Relaxed structures: HfNI on WS2

In the stack, the two sheets are strained by up to about 3% to share a cell.

The stack (Hf6I6N6S8W4), relaxed in r2SCAN+rVV10:
30
Lattice="6.3663 0 0 -3.1832 5.5134 0 0 0 27.6002" pbc="T T F"
S 0 1.838 7.005
S 3.183 1.838 7.005
S -1.592 4.595 7.004
S 1.592 4.594 7.004
W 0 0 8.563
W 3.184 0 8.563
W -1.592 2.757 8.563
W 1.591 2.756 8.563
S -0.002 1.838 10.124
S 3.184 1.838 10.126
S -1.591 4.597 10.118
S 1.592 4.591 10.121
I 4.554 0.173 13.679
I 1.372 2.008 13.677
I -1.813 3.843 13.681
Hf 2.432 0.17 15.873
Hf -0.752 2.008 15.872
Hf 2.433 3.845 15.872
N 0.31 0.17 16.273
N 3.493 2.008 16.274
N 0.31 3.846 16.273
N 2.432 0.17 18.007
N -0.751 2.008 18.007
N 2.432 3.846 18.007
Hf 0.31 0.17 18.409
Hf 3.493 2.008 18.409
Hf 0.31 3.846 18.409
I 4.554 0.17 20.602
I 1.371 2.008 20.602
I -1.812 3.846 20.602
